Relaxed surfaces of Y3RhNi2Sb3 (Pnma)

Miller indices refer to the conventional cell with roughly a = 7.0 Å, b = 13.3 Å, c = 7.7 Å. A slab's termination, or an adsorbate's site, needn't be the most stable one. Unless it was free, the lattice is the bulk crystal's, which may come from another functional.

A (101) slab (16 Ni, 8 Rh, 24 Sb and 24 Y atoms), relaxed in r2SCAN with the first 36 atoms held:
72
Lattice="10.5076 0 0 0 13.3781 0 0 0 23.7658" pbc="T T F"
Ni 3.604 1.109 9.784
Ni 3.604 5.58 9.784
Sb 8.641 7.73 9.796
Sb 8.641 12.337 9.796
Sb 8.768 3.345 9.854
Rh 3.495 10.034 9.939
Ni 9.749 1.109 10.624
Ni 9.749 5.58 10.624
Sb 4.432 3.345 10.718
Rh 9.602 10.034 10.742
Y 6.643 1.195 10.776
Y 1.291 3.345 10.836
Y 6.643 5.494 10.776
Sb 4.497 7.73 10.841
Y 6.607 10.034 10.77
Sb 4.497 12.337 10.841
Y 1.299 7.884 10.872
Y 1.299 12.183 10.872
Sb 0.442 1.041 12.925
Y 3.639 1.195 12.894
Y 3.639 5.494 12.894
Sb 0.442 5.648 12.925
Y 3.647 10.034 12.929
Rh 5.844 3.345 13.024
Y 8.838 3.345 12.996
Y 8.803 7.884 12.99
Sb 0.507 10.034 13.048
Y 8.803 12.183 12.99
Ni 5.696 7.799 13.142
Ni 5.696 12.269 13.142
Rh 1.443 3.345 13.827
Sb 6.678 10.034 13.912
Sb 6.805 1.041 13.969
Sb 6.805 5.648 13.969
Ni 1.334 7.799 13.981
Ni 1.334 12.269 13.981
Sb 5.553 1.039 7.61
Sb 5.553 5.65 7.61
Sb 5.673 10.034 7.621
Y 8.71 1.213 7.732
Y 8.71 5.477 7.732
Y 3.456 3.345 7.808
Y 8.715 10.034 7.838
Y 3.459 7.876 7.883
Y 3.459 12.191 7.883
Rh 0.194 3.345 8.159
Ni 0.139 7.823 8.33
Sb 1.292 10.034 8.29
Ni 0.139 12.244 8.33
Sb 1.354 1.031 8.484
Sb 1.354 5.658 8.484
Rh 6.399 3.345 8.697
Ni 6.274 7.797 8.874
Ni 6.274 12.27 8.874
Ni 9.172 1.108 14.892
Ni 9.172 5.581 14.892
Rh 9.046 10.034 15.069
Sb 3.584 7.72 15.281
Sb 3.584 12.347 15.281
Ni 4.799 1.134 15.435
Ni 4.799 5.555 15.435
Sb 3.646 3.345 15.476
Rh 4.744 10.034 15.607
Y 1.48 1.187 15.882
Y 6.731 3.345 15.928
Y 1.48 5.502 15.882
Y 6.736 7.902 16.034
Y 1.482 10.034 15.958
Y 6.736 12.166 16.034
Sb 9.772 3.345 16.145
Sb 9.893 7.728 16.156
Sb 9.893 12.339 16.156

A (101) slab (16 Ni, 8 Rh, 24 Sb and 24 Y atoms), relaxed in r2SCAN:
72
Lattice="10.5076 0 0 0 13.3781 0 0 0 24.7412" pbc="T T F"
Sb 8.962 3.345 7.602
Sb 8.809 7.704 7.657
Sb 8.809 12.363 7.657
Sb 4.402 3.345 8.241
Ni 3.335 1.128 8.32
Ni 3.335 5.561 8.32
Rh 3.433 10.034 8.266
Y 6.711 1.266 8.529
Y 6.711 5.423 8.529
Y 6.697 10.034 8.45
Sb 4.509 7.695 8.593
Y 1.301 7.972 8.643
Y 1.301 12.096 8.643
Sb 4.509 12.372 8.593
Y 1.328 3.345 8.727
Rh 9.663 10.034 8.745
Ni 9.624 1.125 8.756
Ni 9.624 5.564 8.756
Rh 5.957 3.345 10.578
Y 8.869 3.345 10.747
Sb 0.589 1.024 10.785
Y 3.758 1.283 10.822
Y 3.758 5.406 10.822
Sb 0.589 5.665 10.785
Y 8.829 7.84 10.796
Y 8.829 12.227 10.796
Y 3.714 10.034 10.863
Ni 5.631 7.783 10.98
Sb 0.564 10.034 10.965
Ni 5.631 12.284 10.98
Sb 6.767 10.034 11.55
Sb 6.814 1.049 11.777
Rh 1.418 3.345 11.761
Sb 6.814 5.64 11.777
Ni 1.278 7.804 11.965
Ni 1.278 12.263 11.965
Ni 9.23 1.115 12.776
Ni 9.23 5.574 12.776
Sb 3.693 7.738 12.964
Rh 9.09 10.034 12.98
Sb 3.693 12.329 12.964
Sb 3.74 3.345 13.191
Ni 4.877 1.094 13.761
Sb 9.944 3.345 13.776
Ni 4.877 5.595 13.761
Y 1.679 1.151 13.945
Y 6.793 3.345 13.878
Y 1.679 5.538 13.945
Y 6.75 7.972 13.919
Y 6.75 12.095 13.919
Sb 9.918 7.713 13.956
Y 1.638 10.034 13.994
Sb 9.918 12.354 13.956
Rh 4.55 10.034 14.164
Rh 0.844 3.345 15.996
Ni 0.884 7.814 15.986
Y 9.179 10.034 16.014
Ni 0.884 12.254 15.986
Sb 5.999 1.006 16.148
Y 9.207 1.283 16.098
Y 9.207 5.406 16.098
Sb 5.999 5.683 16.148
Y 3.797 7.955 16.212
Y 3.797 12.112 16.212
Y 3.811 3.345 16.291
Ni 7.172 7.817 16.421
Ni 7.172 12.25 16.421
Rh 7.075 3.345 16.475
Sb 6.105 10.034 16.5
Sb 1.699 1.015 17.084
Sb 1.699 5.674 17.084
Sb 1.545 10.034 17.14

A (100) slab (16 Ni, 8 Rh, 24 Sb and 24 Y atoms), relaxed in r2SCAN:
72
Lattice="7.65 0 0 0 13.3781 0 0 0 29.6149" pbc="T T F"
Y 5.765 7.942 7.819
Y 5.765 12.125 7.819
Y 5.948 3.345 7.877
Sb 3.154 3.345 8.88
Sb 3.073 7.719 8.999
Sb 3.073 12.348 8.999
Sb 7.14 0.983 9.237
Sb 7.14 5.706 9.237
Sb 7.359 10.034 9.209
Ni 4.566 1.131 9.304
Ni 4.566 5.558 9.304
Rh 4.625 10.034 9.336
Rh 0.514 3.345 9.885
Ni 0.648 7.813 10.02
Ni 0.648 12.254 10.02
Y 2.235 1.191 11.011
Y 2.235 5.498 11.011
Y 2.228 10.034 11.035
Y 5.492 3.345 11.176
Y 5.579 7.907 11.187
Y 5.579 12.16 11.187
Sb 0.675 3.345 12.605
Sb 0.796 7.739 12.641
Sb 0.796 12.328 12.641
Ni 7.096 1.111 12.868
Ni 7.096 5.578 12.868
Rh 7.099 10.034 12.939
Sb 4.562 1.038 13.239
Sb 4.562 5.652 13.239
Sb 4.429 10.034 13.283
Rh 3.246 3.345 13.46
Ni 3.217 7.797 13.65
Ni 3.217 12.27 13.65
Y 1.583 1.19 14.76
Y 6.063 3.345 14.832
Y 1.583 5.499 14.76
Y 1.587 10.034 14.783
Y 6.067 7.879 14.855
Y 6.067 12.188 14.855
Ni 4.433 1.108 15.965
Ni 4.433 5.581 15.965
Rh 4.404 10.034 16.155
Sb 3.221 3.345 16.332
Sb 3.088 7.727 16.376
Sb 3.088 12.341 16.376
Rh 0.551 3.345 16.676
Ni 0.554 7.8 16.747
Ni 0.554 12.267 16.747
Sb 6.854 1.05 16.974
Sb 6.854 5.639 16.974
Sb 6.975 10.034 17.01
Y 2.071 1.218 18.428
Y 2.071 5.471 18.428
Y 2.158 10.034 18.439
Y 5.422 3.345 18.58
Y 5.415 7.88 18.603
Y 5.415 12.187 18.603
Ni 7.002 1.124 19.595
Ni 7.002 5.565 19.595
Rh 7.136 10.034 19.73
Rh 3.025 3.345 20.279
Ni 3.084 7.821 20.311
Ni 3.084 12.247 20.311
Sb 0.291 3.345 20.406
Sb 0.51 7.672 20.378
Sb 0.51 12.396 20.378
Sb 4.577 1.03 20.616
Sb 4.577 5.659 20.616
Sb 4.496 10.034 20.735
Y 1.702 10.034 21.738
Y 1.885 1.253 21.796
Y 1.885 5.436 21.796

A (111) slab (24 Ni, 12 Rh, 36 Sb and 36 Y atoms), relaxed in r2SCAN with the first 49 atoms held:
108
Lattice="10.5076 0 0 4.9381 14.3693 0 0 0 30.328" pbc="T T F"
Ni 6.272 9.366 11.856
Ni 3.604 6.918 12.021
Sb 4.432 4.496 12.074
Y 11.798 4.453 12.185
Y 13.741 13.81 12.533
Sb 11.616 11.472 12.607
Ni 10.635 13.834 12.706
Ni 9.749 6.611 12.802
Sb 8.641 8.916 12.817
Y 6.643 6.476 12.913
Sb 10.949 1.546 13.288
Y 3.639 1.701 13.316
Ni 6.272 13.528 13.487
Sb 4.497 8.535 13.79
Rh 14.002 11.008 13.79
Y 11.807 8.667 13.874
Rh 5.844 3.655 14.221
Y 8.838 3.665 14.195
Sb 6.805 1.165 14.261
Rh 9.602 10.715 14.538
Sb 8.641 13.204 14.498
Y 6.607 10.705 14.564
Y 3.639 5.703 14.885
Rh 1.443 3.361 14.969
Sb 10.949 5.835 14.969
Ni 9.174 0.842 15.272
Y 11.807 12.669 15.443
Sb 4.497 12.823 15.471
Y 8.803 7.893 15.846
Sb 6.805 5.454 15.942
Ni 5.696 7.758 15.957
Ni 4.811 0.535 16.053
Y 1.705 0.56 16.227
Sb 3.83 2.897 16.152
Y 3.647 9.917 16.575
Ni 11.842 7.452 16.738
Sb 11.014 9.873 16.685
Ni 9.174 5.004 16.904
Sb 10.001 2.582 16.957
Y 6.86 2.539 17.067
Y 8.803 11.896 17.415
Sb 6.678 9.558 17.489
Ni 5.696 11.92 17.588
Ni 4.811 4.697 17.685
Sb 3.703 7.002 17.7
Y 1.705 4.562 17.795
Sb 10.949 14.002 18.171
Y 14.146 14.156 18.199
Ni 11.842 11.614 18.37
Sb 5.928 13.326 7.633
Y 3.265 1.137 7.904
Sb 5.381 3.488 8.285
Ni 10.71 1.211 8.395
Y 8.579 3.58 8.616
Sb 9.456 10.432 8.87
Ni 6.179 1.236 8.98
Y 6.335 10.697 9.047
Sb 1.353 3.228 9.096
Rh 8.277 12.901 9.146
Y 3.399 5.589 9.371
Sb 8.555 0.64 9.462
Y 11.512 12.597 9.627
Rh 10.672 5.407 9.831
Rh 14.552 12.586 9.777
Y 8.681 7.623 9.988
Sb 5.473 7.806 9.968
Rh 6.418 5.258 10.103
Ni 3.585 2.753 10.376
Y 1.279 0.204 10.58
Sb 4.505 0.351 10.62
Sb 11.799 7.458 10.96
Y 13.763 9.88 10.952
Ni 10.615 9.71 11.122
Ni 9.604 2.358 11.164
Y 6.635 2.488 11.356
Sb 8.697 4.789 11.364
Y 8.605 11.818 11.691
Sb 5.459 11.758 11.856
Sb 10.064 6.642 18.612
Rh 9.067 9.098 18.618
Y 6.833 6.79 18.767
Y 3.918 1.727 19.076
Rh 1.032 1.784 19.092
Sb 6.858 13.606 19.108
Rh 4.568 8.691 19.458
Y 12.15 8.767 19.468
Sb 14.17 11.227 19.461
Y 9.178 3.731 19.728
Rh 7.06 1.487 19.832
Sb 5.978 3.971 19.847
Ni 9.208 13.337 20.094
Y 6.728 10.684 20.322
Sb 9.914 10.859 20.514
Ni 4.841 13.166 20.48
Ni 11.17 5.871 20.734
Y 3.894 6.086 20.758
Sb 1.926 3.685 20.935
Y 12.055 13.034 20.964
Ni 7.147 5.665 21.28
Y 9.139 7.9 21.344
Sb 9.245 0.789 21.409
Ni 4.285 2.978 21.407
Y 1.88 0.761 21.727
Sb 6.072 7.972 21.686
Ni 10.289 2.942 21.947
Sb 4.965 0.623 22.046
Y 7.207 2.822 22.413
Sb 9.317 5.156 22.62

A (121) slab (24 Ni, 12 Rh, 36 Sb and 36 Y atoms), relaxed in r2SCAN:
108
Lattice="10.5076 0 0 -0.6314 16.9996 0 0 0 27.2394" pbc="T T F"
Sb 0.468 10.889 7.607
Ni 0.668 2.535 8.125
Y 0.776 7.944 8.102
Sb 3.866 7.945 8.051
Y 0.451 16.286 8.075
Sb 3.057 1.762 8.242
Sb -0.012 4.974 8.192
Y 3.092 4.867 8.367
Rh -0.136 13.369 8.425
Ni 3.093 16.404 8.41
Y 2.634 13.342 8.478
Ni 2.643 10.09 8.817
Sb 6.078 4.384 8.852
Sb 9.333 1.065 9.138
Y 6.162 1.402 9.32
Ni 9.241 9.721 9.345
Sb 5.064 15.308 9.315
Y 6.04 9.689 9.408
Rh 5.674 12.75 9.372
Y 8.057 15.038 9.612
Sb 8.182 11.962 9.721
Y 8.217 6.44 9.754
Ni 5.118 6.538 9.898
Rh 8.393 3.492 10.061
Ni 0.739 5.937 10.528
Y 1.011 2.935 10.593
Rh 4.011 2.938 10.577
Sb 3.799 11.417 10.602
Sb 0.53 14.498 10.619
Y 0.649 11.384 10.784
Y 2.639 16.853 11.006
Sb -0.171 8.238 11.066
Y 3.037 8.405 11.078
Ni -0.518 16.773 11.097
Sb 3.084 5.316 11.392
Ni 2.743 13.572 11.473
Ni 5.594 16.124 11.779
Sb 6.216 7.648 11.864
Ni 9.09 13.177 11.92
Y 6.236 4.511 11.982
Y 6.042 13.088 11.976
Y 8.574 1.558 12.248
Sb 9.463 4.684 12.171
Sb 5.458 1.486 12.414
Y 8.227 10.094 12.431
Rh 5.213 10.027 12.454
Sb 8.002 15.458 12.611
Ni 8.57 7.019 12.694
Sb 1.096 1.004 13.089
Rh 0.856 9.555 13.135
Ni 4.271 6.534 13.29
Sb 3.893 14.822 13.357
Y 1.065 6.504 13.531
Y 3.005 11.742 13.64
Y 0.67 14.965 13.6
Y 3.242 3.203 13.709
Ni 0.036 3.173 13.949
Sb -0.218 11.885 13.882
Rh 3.45 0.152 14.105
Sb 3.211 8.704 14.15
Ni 6.244 2.689 14.546
Sb 6.181 11.249 14.629
Sb 9.356 8.221 14.825
Y 5.956 16.613 14.809
Rh 8.97 16.68 14.785
Y 6.24 8.149 14.992
Sb 5.352 5.024 15.068
Y 8.578 5.196 15.258
Ni 5.093 13.53 15.319
Y 8.141 13.619 15.264
Sb 8.598 2.059 15.376
Ni 8.588 10.583 15.46
Sb 1.223 4.391 15.848
Ni 0.932 13.134 15.767
Ni 4.193 9.933 16.142
Y 1.27 1.302 16.162
Sb 4.478 1.469 16.173
Y 1.036 9.854 16.233
Y 3.026 15.323 16.456
Y 3.296 6.772 16.647
Sb 3.146 12.208 16.62
Sb -0.124 15.29 16.638
Ni 3.568 3.77 16.712
Rh 0.295 6.769 16.663
Rh 6.421 6.215 17.178
Ni 9.697 3.169 17.341
Y 6.597 3.267 17.486
Sb 6.001 14.745 17.518
Y 6.126 11.668 17.628
Y 8.774 0.018 17.832
Y 8.653 8.305 17.919
Sb 9.119 11.399 17.924
Rh 8.509 13.956 17.867
Ni 4.942 16.986 17.894
Sb 5.482 8.642 18.101
Sb 8.736 5.323 18.387
Ni 1.032 16.617 18.423
Ni 0.583 10.303 18.829
Rh 3.811 13.337 18.815
Y 1.041 13.364 18.762
Y 1.215 4.84 18.873
Sb 4.319 4.733 19.047
Sb 1.25 7.946 18.997
Y 3.53 1.763 19.137
Ni 3.639 7.172 19.115
Sb 0.44 1.762 19.188
Y 3.224 10.421 19.164
Sb 3.207 15.817 19.632
